Relaxed structures from a DFT study of P on N's site at the threading edge (a-type) dislocation in GaN (P63mc)

They can include metastable forms and reference structures, such as a clean host or a free molecule. Learned potentials proposed many of the starting structures, and made any amorphous part.

The defect in the dipole's cell (Ga340N339P), relaxed in r2SCAN:
680
Lattice="27.1054 0 -0.0001 1.511 27.6512 -0.0001 0 0 10.3674" pbc="T T T"
Ga 12.814 1.773 -0.001
Ga 26.253 1.759 -0.001
Ga 2.558 1.938 0
Ga 9.423 1.949 -0.001
Ga 4.122 4.736 0.001
Ga 7.865 4.754 0.001
Ga 17.974 9.809 0.002
Ga 21.074 9.776 0.002
Ga 14.91 9.945 0.001
Ga 24.165 9.853 0.002
Ga 27.195 10.046 0.001
Ga 11.894 10.13 0.001
Ga 19.519 12.546 0.003
Ga 22.579 12.568 0.003
Ga 16.496 12.694 0.002
Ga 25.589 12.765 0.001
Ga 13.5 12.893 0.001
Ga 1.446 13.053 0
Ga 10.526 13.121 0.001
Ga 4.453 13.262 0
Ga 7.514 13.283 0
Ga 21.038 15.261 0.001
Ga 18.052 15.423 0.001
Ga 24.02 15.467 0.001
Ga 15.076 15.659 0.001
Ga 26.984 15.761 0.001
Ga 12.078 15.859 0.003
Ga 2.898 15.968 0.003
Ga 9.046 16.011 0.003
Ga 5.97 16.051 0.002
Ga 19.647 18.097 0.001
Ga 22.416 18.114 0.002
Ga 16.725 18.408 0.003
Ga 25.335 18.469 0.003
Ga 13.694 18.599 0.005
Ga 1.277 18.677 0.005
Ga 10.62 18.743 0.004
Ga 4.381 18.791 0.004
Ga 7.507 18.812 0.003
Ga 15.558 21.28 0.001
Ga 26.516 21.327 0.001
Ga 12.329 21.444 0
Ga 2.664 21.485 0
Ga 9.114 21.54 0.001
Ga 5.895 21.555 0.001
Ga 4.204 24.244 0
Ga 10.799 24.228 -0.001
Ga 7.505 24.285 0
Ga 15.93 26.666 0.003
Ga 26.15 26.671 0.003
Ga 2.449 26.846 0.001
Ga 12.546 26.842 0.001
Ga 5.836 26.996 -0.001
Ga 9.173 26.994 -0.001
N 17.977 9.817 1.947
N 21.078 9.781 1.946
N 24.171 9.861 1.945
N 14.905 9.955 1.948
N 11.876 10.144 1.946
N 27.212 10.054 1.943
N 3.037 10.373 1.924
N 8.942 10.416 1.925
N 5.988 10.648 1.901
N 19.526 12.562 1.938
N 22.573 12.583 1.937
N 16.502 12.703 1.943
N 25.583 12.774 1.94
N 13.506 12.91 1.945
N 1.439 13.061 1.938
N 10.531 13.133 1.94
N 4.439 13.289 1.931
N 7.526 13.311 1.931
N 21.037 15.295 1.922
N 18.045 15.426 1.934
N 24.024 15.469 1.933
N 15.076 15.672 1.944
N 26.982 15.769 1.941
N 12.084 15.874 1.945
N 2.89 15.984 1.941
N 9.056 16.028 1.942
N 5.971 16.065 1.941
N 19.57 18.108 1.914
N 22.489 18.126 1.913
N 16.672 18.409 1.939
N 25.385 18.466 1.937
N 13.673 18.612 1.947
N 1.296 18.686 1.945
N 4.388 18.797 1.947
N 7.51 18.818 1.947
N 10.617 18.753 1.947
N 18.514 21.09 1.927
N 23.54 21.112 1.926
N 19.521 1.543 1.963
N 16.175 1.609 1.962
N 22.874 1.596 1.962
N 26.258 1.734 1.964
N 12.809 1.753 1.964
N 2.564 1.915 1.967
N 9.417 1.929 1.967
N 5.994 2.091 1.974
N 17.879 4.285 1.959
N 21.167 4.271 1.959
N 24.48 4.345 1.96
N 14.579 4.38 1.96
N 0.734 4.499 1.963
N 11.238 4.539 1.964
N 4.169 4.709 1.972
N 7.816 4.728 1.973
N 19.524 7.013 1.954
N 22.735 7.034 1.954
N 16.321 7.077 1.955
N 25.958 7.149 1.954
N 13.117 7.216 1.956
N 2.094 7.362 1.952
N 9.89 7.413 1.954
N 5.212 7.795 1.952
N 6.78 7.805 1.953
N 15.458 21.289 1.952
N 26.612 21.331 1.951
N 12.298 21.446 1.953
N 2.695 21.482 1.953
N 9.108 21.537 1.954
N 5.903 21.551 1.954
P 21.028 23.48 1.998
N 17.415 23.888 1.962
N 24.653 23.904 1.961
N 14.096 24.069 1.958
N 27.994 24.088 1.958
N 4.211 24.227 1.96
N 10.793 24.215 1.96
N 7.506 24.272 1.96
N 19.323 26.509 1.967
N 22.74 26.509 1.967
N 15.924 26.646 1.966
N 26.156 26.647 1.966
N 2.452 26.821 1.964
N 12.544 26.821 1.964
N 5.834 26.972 1.966
N 9.176 26.972 1.966
Ga 19.91 19.941 2.488
Ga 22.147 19.958 2.487
Ga 17.83 0.71 2.587
Ga 21.212 0.708 2.587
Ga 14.461 0.836 2.592
Ga 24.596 0.834 2.592
Ga 0.894 1.006 2.594
Ga 11.078 1.009 2.593
Ga 4.31 1.175 2.591
Ga 7.678 1.176 2.591
Ga 19.52 3.391 2.591
Ga 22.839 3.438 2.591
Ga 16.209 3.453 2.591
Ga 12.876 3.594 2.592
Ga 26.19 3.571 2.592
Ga 2.485 3.755 2.597
Ga 9.496 3.772 2.597
Ga 5.995 3.969 2.597
Ga 17.907 6.128 2.592
Ga 21.136 6.113 2.592
Ga 14.682 6.223 2.592
Ga 24.377 6.184 2.592
Ga 0.531 6.335 2.591
Ga 11.447 6.38 2.591
Ga 3.819 6.532 2.593
Ga 8.174 6.553 2.594
Ga 16.401 8.918 2.596
Ga 19.52 8.851 2.595
Ga 22.65 8.872 2.595
Ga 25.758 8.983 2.596
Ga 13.322 9.059 2.596
Ga 1.701 9.186 2.597
Ga 10.29 9.245 2.597
Ga 4.611 9.551 2.591
Ga 7.378 9.568 2.59
Ga 17.979 11.649 2.595
Ga 21.057 11.61 2.594
Ga 24.131 11.691 2.595
Ga 14.944 11.797 2.595
Ga 27.153 11.895 2.593
Ga 11.944 11.994 2.594
Ga 3.01 12.193 2.593
Ga 8.972 12.237 2.593
Ga 5.989 12.402 2.593
Ga 19.512 14.378 2.592
Ga 22.574 14.399 2.592
Ga 16.498 14.535 2.593
Ga 25.584 14.603 2.592
Ga 13.518 14.756 2.593
Ga 1.444 14.889 2.593
Ga 10.526 14.963 2.594
Ga 4.45 15.092 2.595
Ga 7.507 15.115 2.595
Ga 21.036 17.092 2.577
Ga 18.055 17.244 2.589
Ga 24.016 17.285 2.589
Ga 15.114 17.512 2.594
Ga 26.954 17.599 2.594
Ga 12.106 17.71 2.594
Ga 2.87 17.805 2.595
Ga 5.955 17.885 2.594
Ga 9.049 17.85 2.594
Ga 16.93 20.218 2.589
Ga 25.134 20.268 2.589
Ga 13.832 20.443 2.589
Ga 1.142 20.508 2.59
Ga 4.317 20.623 2.591
Ga 7.503 20.646 2.591
Ga 10.68 20.583 2.591
Ga 15.692 23.115 2.585
Ga 26.385 23.152 2.586
Ga 2.586 23.31 2.589
Ga 12.407 23.278 2.589
Ga 5.87 23.384 2.59
Ga 9.137 23.371 2.59
Ga 17.581 25.726 2.588
Ga 21.031 25.69 2.629
Ga 24.49 25.739 2.588
Ga 14.191 25.901 2.591
Ga 27.9 25.918 2.591
Ga 4.174 26.066 2.591
Ga 7.505 26.114 2.591
Ga 10.829 26.055 2.591
Ga 18.902 22.828 2.674
Ga 23.161 22.85 2.673
N 17.912 6.13 4.545
N 21.129 6.117 4.545
N 14.708 6.221 4.545
N 24.351 6.187 4.544
N 0.449 6.326 4.541
N 11.533 6.366 4.542
N 3.561 6.49 4.521
N 8.437 6.51 4.522
N 19.516 8.845 4.539
N 16.403 8.908 4.539
N 22.644 8.865 4.538
N 13.341 9.043 4.538
N 25.742 8.971 4.536
N 1.662 9.167 4.532
N 10.332 9.222 4.534
N 4.54 9.536 4.502
N 7.453 9.552 4.503
N 17.969 11.632 4.534
N 21.057 11.596 4.533
N 24.14 11.675 4.533
N 14.938 11.781 4.537
N 27.158 11.88 4.534
N 11.941 11.974 4.537
N 3.006 12.188 4.524
N 8.978 12.231 4.525
N 5.99 12.367 4.513
N 19.5 14.35 4.523
N 22.588 14.372 4.523
N 16.492 14.525 4.532
N 25.591 14.595 4.53
N 13.513 14.74 4.538
N 1.449 14.882 4.532
N 10.52 14.952 4.534
N 4.456 15.077 4.529
N 7.5 15.098 4.53
N 21.038 17.016 4.495
N 18.081 17.245 4.519
N 23.993 17.288 4.518
N 15.137 17.507 4.539
N 26.932 17.6 4.536
N 12.112 17.701 4.54
N 2.864 17.798 4.537
N 9.046 17.842 4.539
N 5.951 17.879 4.538
N 20.242 19.862 4.537
N 21.818 19.874 4.537
N 17.103 20.235 4.546
N 24.964 20.289 4.544
N 13.886 20.442 4.549
N 28.195 20.512 4.547
N 4.301 20.628 4.546
N 7.502 20.65 4.546
N 10.694 20.584 4.547
N 17.838 0.712 4.556
N 21.204 0.713 4.556
N 14.464 0.857 4.556
N 24.592 0.86 4.556
N 0.891 1.033 4.558
N 11.08 1.031 4.558
N 4.314 1.207 4.562
N 7.673 1.206 4.562
N 19.519 3.402 4.552
N 16.213 3.463 4.552
N 22.833 3.451 4.552
N 12.885 3.607 4.553
N 26.181 3.59 4.553
N 2.472 3.768 4.561
N 9.51 3.782 4.561
N 5.995 4.029 4.573
N 19.118 22.924 4.624
N 22.947 22.945 4.623
N 15.745 23.124 4.555
N 26.334 23.166 4.555
N 2.571 23.327 4.553
N 12.421 23.29 4.553
N 5.866 23.398 4.551
N 9.139 23.383 4.552
N 21.032 25.621 4.605
N 17.587 25.744 4.555
N 24.484 25.76 4.555
N 14.196 25.92 4.557
N 27.894 25.941 4.556
N 4.175 26.092 4.557
N 7.505 26.134 4.556
N 10.827 26.078 4.557
Ga 4.885 7.713 5.087
Ga 7.111 7.728 5.088
Ga 16.18 1.623 5.183
Ga 19.52 1.558 5.18
Ga 22.868 1.614 5.183
Ga 12.813 1.774 5.183
Ga 26.254 1.76 5.183
Ga 2.558 1.938 5.184
Ga 9.423 1.949 5.183
Ga 5.995 2.123 5.181
Ga 17.88 4.297 5.181
Ga 21.163 4.285 5.181
Ga 14.588 4.391 5.18
Ga 24.47 4.36 5.18
Ga 0.713 4.513 5.178
Ga 11.259 4.548 5.178
Ga 4.122 4.736 5.185
Ga 7.865 4.754 5.185
Ga 19.522 7.017 5.182
Ga 22.72 7.039 5.182
Ga 16.333 7.078 5.181
Ga 25.912 7.149 5.18
Ga 13.165 7.213 5.179
Ga 1.947 7.353 5.18
Ga 10.041 7.401 5.181
Ga 17.974 9.809 5.186
Ga 21.074 9.776 5.186
Ga 14.91 9.945 5.185
Ga 24.165 9.853 5.186
Ga 27.195 10.046 5.185
Ga 11.894 10.13 5.185
Ga 3.014 10.373 5.18
Ga 8.968 10.414 5.18
Ga 5.99 10.572 5.168
Ga 19.519 12.546 5.187
Ga 22.58 12.568 5.187
Ga 16.496 12.693 5.185
Ga 25.589 12.765 5.185
Ga 13.5 12.893 5.185
Ga 1.446 13.053 5.184
Ga 10.526 13.121 5.185
Ga 4.453 13.262 5.184
Ga 7.514 13.283 5.184
Ga 21.038 15.26 5.185
Ga 18.052 15.423 5.185
Ga 24.02 15.467 5.185
Ga 15.075 15.657 5.186
Ga 26.984 15.76 5.186
Ga 12.078 15.858 5.187
Ga 2.898 15.968 5.187
Ga 9.046 16.011 5.187
Ga 5.97 16.051 5.186
Ga 19.647 18.097 5.181
Ga 22.416 18.114 5.181
Ga 16.722 18.405 5.192
Ga 25.338 18.465 5.192
Ga 13.693 18.598 5.189
Ga 1.278 18.676 5.189
Ga 10.619 18.743 5.188
Ga 4.381 18.791 5.188
Ga 7.507 18.812 5.187
Ga 18.819 21.085 5.198
Ga 23.24 21.108 5.197
Ga 15.554 21.28 5.184
Ga 26.52 21.326 5.184
Ga 12.327 21.444 5.185
Ga 2.665 21.485 5.185
Ga 9.113 21.54 5.185
Ga 5.895 21.555 5.185
Ga 21.032 23.71 5.169
Ga 17.472 23.905 5.205
Ga 24.598 23.925 5.205
Ga 14.12 24.078 5.186
Ga 27.971 24.102 5.186
Ga 4.206 24.244 5.184
Ga 10.798 24.228 5.184
Ga 7.505 24.285 5.184
Ga 19.321 26.51 5.186
Ga 22.743 26.512 5.186
Ga 15.927 26.669 5.184
Ga 26.153 26.674 5.184
Ga 2.45 26.846 5.185
Ga 12.545 26.842 5.184
Ga 5.837 26.996 5.183
Ga 9.173 26.994 5.183
N 19.521 1.532 7.146
N 16.185 1.595 7.149
N 22.865 1.582 7.148
N 26.257 1.732 7.148
N 12.811 1.751 7.148
N 17.88 4.281 7.143
N 21.165 4.267 7.143
N 24.476 4.34 7.144
N 14.582 4.376 7.145
N 0.733 4.498 7.147
N 11.239 4.538 7.148
N 19.524 7.011 7.137
N 22.734 7.033 7.137
N 16.322 7.076 7.138
N 25.957 7.147 7.138
N 13.118 7.215 7.14
N 2.094 7.361 7.136
N 9.891 7.413 7.138
N 5.212 7.795 7.135
N 6.78 7.806 7.136
N 17.977 9.817 7.13
N 21.077 9.781 7.129
N 24.17 9.86 7.129
N 14.905 9.955 7.132
N 11.876 10.144 7.13
N 27.212 10.054 7.127
N 3.036 10.374 7.108
N 8.942 10.417 7.109
N 5.988 10.648 7.085
N 19.526 12.562 7.122
N 22.573 12.584 7.121
N 16.503 12.705 7.126
N 25.582 12.775 7.124
N 13.507 12.912 7.13
N 1.438 13.063 7.122
N 10.532 13.133 7.123
N 4.439 13.29 7.114
N 7.526 13.311 7.115
N 21.037 15.295 7.105
N 18.046 15.429 7.118
N 24.023 15.472 7.116
N 15.08 15.679 7.129
N 26.977 15.776 7.126
N 12.085 15.876 7.128
N 2.888 15.986 7.125
N 9.057 16.028 7.126
N 5.971 16.066 7.125
N 19.572 18.112 7.096
N 22.487 18.13 7.095
N 16.684 18.43 7.127
N 25.373 18.487 7.126
N 13.678 18.616 7.13
N 1.291 18.69 7.129
N 4.386 18.798 7.131
N 7.51 18.819 7.131
N 10.619 18.754 7.131
N 18.566 21.127 7.115
N 23.486 21.148 7.114
N 15.475 21.295 7.135
N 26.595 21.337 7.134
N 12.305 21.446 7.137
N 2.688 21.482 7.137
N 9.11 21.537 7.138
N 5.901 21.55 7.138
N 21.031 23.644 7.149
N 14.116 24.065 7.146
N 27.975 24.085 7.146
N 4.206 24.226 7.145
N 10.799 24.213 7.145
N 7.506 24.271 7.145
N 19.327 26.473 7.148
N 22.737 26.473 7.148
N 15.927 26.644 7.149
N 26.153 26.644 7.149
N 2.45 26.818 7.148
N 12.546 26.819 7.148
N 2.563 1.914 7.151
N 9.418 1.928 7.151
N 5.994 2.09 7.158
N 4.169 4.709 7.156
N 7.816 4.728 7.157
N 17.466 23.896 7.155
N 24.604 23.912 7.154
N 5.833 26.971 7.15
N 9.177 26.971 7.15
Ga 19.913 19.936 7.689
Ga 22.143 19.953 7.688
Ga 19.101 22.903 7.725
Ga 22.962 22.922 7.724
Ga 21.031 25.575 7.717
Ga 17.843 0.683 7.774
Ga 21.199 0.682 7.775
Ga 14.464 0.833 7.776
Ga 24.593 0.83 7.776
Ga 0.893 1.004 7.777
Ga 11.079 1.007 7.777
Ga 4.309 1.174 7.775
Ga 7.678 1.175 7.775
Ga 16.213 3.444 7.775
Ga 19.52 3.383 7.774
Ga 22.834 3.429 7.775
Ga 12.877 3.592 7.776
Ga 26.189 3.57 7.776
Ga 2.485 3.754 7.78
Ga 9.496 3.771 7.78
Ga 5.995 3.969 7.781
Ga 17.908 6.125 7.776
Ga 21.135 6.11 7.776
Ga 14.684 6.22 7.776
Ga 24.375 6.181 7.775
Ga 0.53 6.335 7.775
Ga 11.447 6.379 7.775
Ga 3.819 6.532 7.776
Ga 8.174 6.553 7.778
Ga 16.402 8.918 7.779
Ga 19.52 8.85 7.778
Ga 22.65 8.871 7.779
Ga 25.757 8.983 7.78
Ga 13.323 9.058 7.78
Ga 1.701 9.187 7.781
Ga 10.29 9.245 7.781
Ga 4.611 9.551 7.774
Ga 7.378 9.568 7.774
Ga 17.979 11.649 7.779
Ga 21.057 11.61 7.778
Ga 24.131 11.691 7.778
Ga 14.945 11.798 7.779
Ga 27.152 11.895 7.777
Ga 11.945 11.995 7.777
Ga 3.009 12.194 7.777
Ga 8.972 12.238 7.777
Ga 5.989 12.403 7.776
Ga 19.512 14.379 7.776
Ga 22.574 14.4 7.776
Ga 16.499 14.537 7.777
Ga 25.583 14.605 7.776
Ga 13.521 14.76 7.777
Ga 1.441 14.893 7.777
Ga 10.527 14.965 7.777
Ga 4.448 15.094 7.779
Ga 7.507 15.115 7.779
Ga 21.036 17.092 7.76
Ga 18.057 17.248 7.772
Ga 24.013 17.289 7.772
Ga 15.122 17.523 7.777
Ga 26.945 17.61 7.778
Ga 12.109 17.713 7.777
Ga 2.866 17.807 7.779
Ga 5.954 17.886 7.778
Ga 9.05 17.851 7.778
Ga 16.961 20.25 7.776
Ga 25.102 20.301 7.776
Ga 13.845 20.447 7.772
Ga 1.13 20.512 7.773
Ga 4.313 20.624 7.774
Ga 7.503 20.647 7.775
Ga 10.684 20.584 7.774
Ga 15.731 23.115 7.773
Ga 26.347 23.152 7.774
Ga 2.576 23.31 7.773
Ga 12.418 23.277 7.772
Ga 5.868 23.383 7.774
Ga 9.139 23.371 7.774
Ga 17.582 25.726 7.78
Ga 24.489 25.739 7.78
Ga 14.195 25.899 7.775
Ga 27.896 25.916 7.775
Ga 4.172 26.065 7.775
Ga 7.505 26.113 7.774
Ga 10.831 26.054 7.775
N 17.842 0.705 9.741
N 21.2 0.706 9.74
N 14.465 0.855 9.739
N 24.591 0.857 9.739
N 0.891 1.032 9.741
N 11.081 1.031 9.741
N 4.314 1.206 9.746
N 7.673 1.206 9.746
N 19.519 3.401 9.735
N 22.832 3.449 9.735
N 16.214 3.46 9.735
N 12.886 3.606 9.737
N 26.18 3.589 9.736
N 2.471 3.768 9.744
N 9.51 3.782 9.745
N 17.912 6.13 9.729
N 21.129 6.117 9.729
N 14.709 6.22 9.728
N 24.35 6.186 9.728
N 0.448 6.326 9.725
N 11.533 6.366 9.725
N 3.561 6.49 9.705
N 8.438 6.51 9.706
N 19.516 8.845 9.723
N 16.403 8.908 9.723
N 22.644 8.865 9.722
N 13.341 9.042 9.722
N 25.742 8.971 9.72
N 1.662 9.167 9.716
N 10.332 9.222 9.717
N 4.54 9.536 9.686
N 7.453 9.552 9.686
N 17.969 11.633 9.718
N 21.057 11.597 9.717
N 24.14 11.675 9.716
N 14.938 11.781 9.72
N 27.158 11.88 9.717
N 11.941 11.975 9.72
N 3.005 12.188 9.707
N 8.978 12.231 9.709
N 5.99 12.367 9.696
N 19.5 14.351 9.707
N 22.588 14.372 9.707
N 16.493 14.525 9.715
N 25.591 14.595 9.714
N 13.513 14.741 9.721
N 1.448 14.883 9.715
N 10.52 14.953 9.718
N 4.455 15.077 9.713
N 7.5 15.098 9.713
N 21.038 17.018 9.678
N 18.083 17.245 9.701
N 23.991 17.289 9.701
N 15.139 17.509 9.721
N 26.93 17.602 9.719
N 12.113 17.701 9.724
N 2.862 17.799 9.721
N 9.046 17.842 9.722
N 5.951 17.879 9.721
N 20.244 19.865 9.738
N 21.817 19.876 9.738
N 17.112 20.243 9.729
N 24.955 20.297 9.728
N 13.889 20.443 9.732
N 28.192 20.513 9.73
N 4.3 20.628 9.729
N 10.695 20.584 9.73
N 7.502 20.65 9.729
N 19.152 22.928 9.673
N 22.914 22.949 9.672
N 15.756 23.124 9.74
N 26.323 23.165 9.739
N 2.568 23.327 9.735
N 12.425 23.289 9.736
N 5.866 23.398 9.735
N 9.14 23.383 9.735
N 21.032 25.611 9.682
N 17.594 25.743 9.748
N 24.477 25.759 9.748
N 14.198 25.92 9.74
N 27.891 25.941 9.74
N 4.174 26.092 9.74
N 7.505 26.134 9.739
N 10.828 26.078 9.74
N 5.995 4.028 9.757
Ga 21.031 23.69 10.114
Ga 4.885 7.713 10.27
Ga 7.111 7.728 10.272
Ga 16.182 1.619 10.364
Ga 19.52 1.558 10.364
Ga 22.866 1.61 10.364
Ga 5.995 2.123 10.364
Ga 17.88 4.296 10.364
Ga 21.163 4.284 10.364
Ga 14.589 4.39 10.363
Ga 24.469 4.359 10.363
Ga 0.713 4.512 10.362
Ga 11.26 4.547 10.361
Ga 19.522 7.016 10.366
Ga 22.72 7.039 10.365
Ga 16.333 7.078 10.365
Ga 25.912 7.149 10.363
Ga 13.165 7.212 10.363
Ga 1.947 7.353 10.364
Ga 10.041 7.401 10.364
Ga 3.014 10.373 10.364
Ga 8.968 10.414 10.364
Ga 5.99 10.572 10.352
Ga 18.83 21.116 10.362
Ga 23.229 21.14 10.362
Ga 17.502 23.892 10.354
Ga 24.569 23.912 10.354
Ga 14.124 24.078 10.366
Ga 27.966 24.102 10.366
Ga 19.344 26.497 10.358
Ga 22.721 26.499 10.358
